Relaxed crystal structures

Ti16Fe15Sb (Fm-3m), relaxed in r2SCAN:
{"group": "Fm-3m", "cell": {"a": 12.139}, "sites": [["Ti", "32f", 0.1238, 0.1238, 0.1238], ["Ti", "32f", 0.3691, 0.3691, 0.3691], ["Fe", "4a", 0, 0, 0], ["Fe", "8c", 0.25, 0.25, 0.25], ["Fe", "24d", 0, 0.25, 0.25], ["Fe", "24e", 0.2508, 0, 0], ["Sb", "4b", 0.5, 0.5, 0.5]]}

Ti16Fe15Ge (Fm-3m), relaxed in r2SCAN:
{"group": "Fm-3m", "cell": {"a": 12.037}, "sites": [["Ti", "32f", 0.1245, 0.1245, 0.1245], ["Ti", "32f", 0.3722, 0.3722, 0.3722], ["Fe", "4a", 0, 0, 0], ["Fe", "8c", 0.25, 0.25, 0.25], ["Fe", "24d", 0, 0.25, 0.25], ["Fe", "24e", 0.2518, 0, 0], ["Ge", "4b", 0.5, 0.5, 0.5]]}

ZrTi16Fe15 (Fm-3m), relaxed in r2SCAN:
{"group": "Fm-3m", "cell": {"a": 12.129}, "sites": [["Zr", "4a", 0, 0, 0], ["Ti", "32f", 0.1317, 0.1317, 0.1317], ["Ti", "32f", 0.3768, 0.3768, 0.3768], ["Fe", "4b", 0.5, 0.5, 0.5], ["Fe", "8c", 0.25, 0.25, 0.25], ["Fe", "24d", 0, 0.25, 0.25], ["Fe", "24e", 0.2498, 0, 0]]}

MgTi16Fe15 (Fm-3m), relaxed in r2SCAN:
{"group": "Fm-3m", "cell": {"a": 11.828}, "sites": [["Mg", "4a", 0, 0, 0], ["Ti", "32f", 0.1283, 0.1283, 0.1283], ["Ti", "32f", 0.3762, 0.3762, 0.3762], ["Fe", "4b", 0.5, 0.5, 0.5], ["Fe", "8c", 0.25, 0.25, 0.25], ["Fe", "24d", 0, 0.25, 0.25], ["Fe", "24e", 0.2503, 0, 0]]}

LiTi16Fe15 (Fm-3m), relaxed in r2SCAN:
{"group": "Fm-3m", "cell": {"a": 11.772}, "sites": [["Li", "4a", 0, 0, 0], ["Ti", "32f", 0.1254, 0.1254, 0.1254], ["Ti", "32f", 0.3754, 0.3754, 0.3754], ["Fe", "4b", 0.5, 0.5, 0.5], ["Fe", "8c", 0.25, 0.25, 0.25], ["Fe", "24d", 0, 0.25, 0.25], ["Fe", "24e", 0.2506, 0, 0]]}

Ti16Fe15As (Fm-3m), relaxed in r2SCAN:
{"group": "Fm-3m", "cell": {"a": 12.057}, "sites": [["Ti", "32f", 0.1246, 0.1246, 0.1246], ["Ti", "32f", 0.3722, 0.3722, 0.3722], ["Fe", "4a", 0, 0, 0], ["Fe", "8c", 0.25, 0.25, 0.25], ["Fe", "24d", 0, 0.25, 0.25], ["Fe", "24e", 0.2504, 0, 0], ["As", "4b", 0.5, 0.5, 0.5]]}

ScTi16Fe15 (Fm-3m), relaxed in r2SCAN:
{"group": "Fm-3m", "cell": {"a": 12.098}, "sites": [["Sc", "4a", 0, 0, 0], ["Ti", "32f", 0.131, 0.131, 0.131], ["Ti", "32f", 0.3766, 0.3766, 0.3766], ["Fe", "4b", 0.5, 0.5, 0.5], ["Fe", "8c", 0.25, 0.25, 0.25], ["Fe", "24d", 0, 0.25, 0.25], ["Fe", "24e", 0.2487, 0, 0]]}

Ti16Fe15Bi (Fm-3m), relaxed in r2SCAN:
{"group": "Fm-3m", "cell": {"a": 12.184}, "sites": [["Ti", "32f", 0.1234, 0.1234, 0.1234], ["Ti", "32f", 0.3675, 0.3675, 0.3675], ["Fe", "4a", 0, 0, 0], ["Fe", "8c", 0.25, 0.25, 0.25], ["Fe", "24d", 0, 0.25, 0.25], ["Fe", "24e", 0.2491, 0, 0], ["Bi", "4b", 0.5, 0.5, 0.5]]}
